Relaxed structures: P6/mmm TiB2(0001) on Fd-3m Ti2C(111)

4 cells of TiB2(0001) on 1 of Ti2C(111), with [2-1-10] along [10-1]; the film is strained by +0.6% and +0.6% in the plane and +0.0% along its normal. The learned potential PET-MAD placed the film on the substrate, for up to three pairs of terminations. DFT then relaxed up to 6 Å on each side of the interface, with the rest of the substrate held and the rest of the film rigid, and the same atoms of each slab alone.

The interface (32 B, 12 C and 40 Ti atoms), relaxed in r2SCAN+rVV10:
84
Lattice="6.0895 0 0 -3.0448 5.2736 0 0 0 40.32" pbc="T T F"
C 0 3.521 7.058
Ti -1.421 2.699 8.136
Ti 1.416 2.699 8.137
Ti -0.003 5.16 8.137
Ti 6.083 0.003 8.249
C -0.002 1.763 9.367
C -1.523 4.394 9.366
C 1.517 4.396 9.369
Ti 1.456 0.844 10.568
Ti 4.628 0.845 10.571
Ti -0.003 3.519 10.555
Ti 3.042 3.595 10.568
C 0 0 11.824
Ti 0 1.675 13.081
Ti 3.045 1.758 13.14
Ti -1.595 4.436 13.081
Ti 1.595 4.436 13.081
C 1.522 0.879 14.294
C 4.567 0.879 14.294
C 3.045 3.516 14.294
Ti 0 0 15.449
Ti 3.045 0.083 15.508
Ti 1.595 2.595 15.508
Ti 4.495 2.595 15.508
C 3.046 1.758 16.78
Ti 1.596 0.921 18.049
Ti 4.499 0.92 18.048
Ti 3.047 3.433 18.048
Ti 0.004 3.515 18.121
C -1.51 2.641 19.206
C 1.518 2.641 19.207
C 0.004 5.264 19.206
Ti 0.004 1.806 20.505
Ti 3.049 1.758 20.464
Ti -1.475 4.369 20.505
Ti 1.485 4.37 20.505
B 0.004 0 22.076
B 3.049 0.004 22.13
B 1.527 0.879 22.096
B 4.572 0.879 22.097
B 1.53 2.635 22.13
B 4.567 2.634 22.13
B 0.005 3.515 22.095
B 3.049 3.515 22.096
Ti 0.005 1.752 23.714
Ti 3.049 1.758 23.726
Ti -1.523 4.397 23.714
Ti 1.532 4.397 23.714
B 0.004 0 25.32
B 3.049 0 25.321
B 1.527 0.878 25.319
B 4.572 0.878 25.319
B -1.518 2.637 25.321
B 1.526 2.637 25.321
B 0.005 3.515 25.319
B 3.05 3.516 25.319
Ti 0.005 1.758 26.92
Ti 3.049 1.758 26.92
Ti -1.518 4.394 26.92
Ti 1.527 4.394 26.92
B 0.005 0 28.53
B 3.049 0 28.53
B 1.527 0.879 28.53
B 4.572 0.879 28.53
B -1.518 2.637 28.53
B 1.527 2.637 28.53
B 0.005 3.516 28.53
B 3.049 3.516 28.53
Ti 0.004 1.758 30.122
Ti 3.049 1.758 30.122
Ti -1.519 4.394 30.122
Ti 1.526 4.394 30.122
B 1.525 0.878 31.748
B 4.569 0.878 31.748
B -1.52 2.636 31.748
B 1.525 2.636 31.748
B 0.002 3.515 31.748
B 3.047 3.515 31.748
B -3.042 5.273 31.748
B 0.002 5.273 31.748
Ti 0.002 1.757 33.311
Ti 3.047 1.757 33.311
Ti -1.52 4.394 33.311
Ti 1.524 4.394 33.311

The strained slab of P6/mmm TiB2(0001) alone (32 B and 16 Ti atoms), relaxed in r2SCAN+rVV10:
48
Lattice="6.0895 0 0 -3.0448 5.2736 0 0 0 25.6" pbc="T T F"
B 0.01 0 7.222
B 3.055 0 7.222
B 1.527 0.883 7.222
B 4.572 0.883 7.222
B -1.513 2.637 7.222
B 1.532 2.637 7.222
B 0.005 3.519 7.222
B 3.049 3.519 7.222
Ti 0.007 1.76 8.713
Ti 3.052 1.76 8.713
Ti -1.515 4.397 8.713
Ti 1.53 4.397 8.713
B 0.008 0.002 10.358
B 3.052 0.002 10.358
B 1.53 0.881 10.358
B 4.574 0.881 10.358
B -1.515 2.639 10.358
B 1.53 2.639 10.358
B 0.007 3.518 10.358
B 3.052 3.518 10.358
Ti 0.007 1.76 11.965
Ti 3.052 1.76 11.965
Ti -1.515 4.397 11.965
Ti 1.53 4.397 11.965
B 0.007 0.002 13.574
B 3.052 0.002 13.574
B 1.53 0.881 13.574
B 4.575 0.881 13.574
B -1.515 2.639 13.574
B 1.53 2.639 13.574
B 0.007 3.518 13.574
B 3.052 3.518 13.574
Ti 0.007 1.76 15.166
Ti 3.051 1.76 15.166
Ti -1.516 4.397 15.166
Ti 1.529 4.397 15.166
B 0.005 0.002 16.793
B 3.05 0.002 16.793
B 1.527 0.88 16.793
B 4.572 0.88 16.793
B -1.517 2.639 16.793
B 1.528 2.639 16.793
B 0.005 3.517 16.793
B 3.05 3.517 16.793
Ti 0.005 1.76 18.355
Ti 3.05 1.76 18.355
Ti -1.518 4.397 18.355
Ti 1.527 4.397 18.355
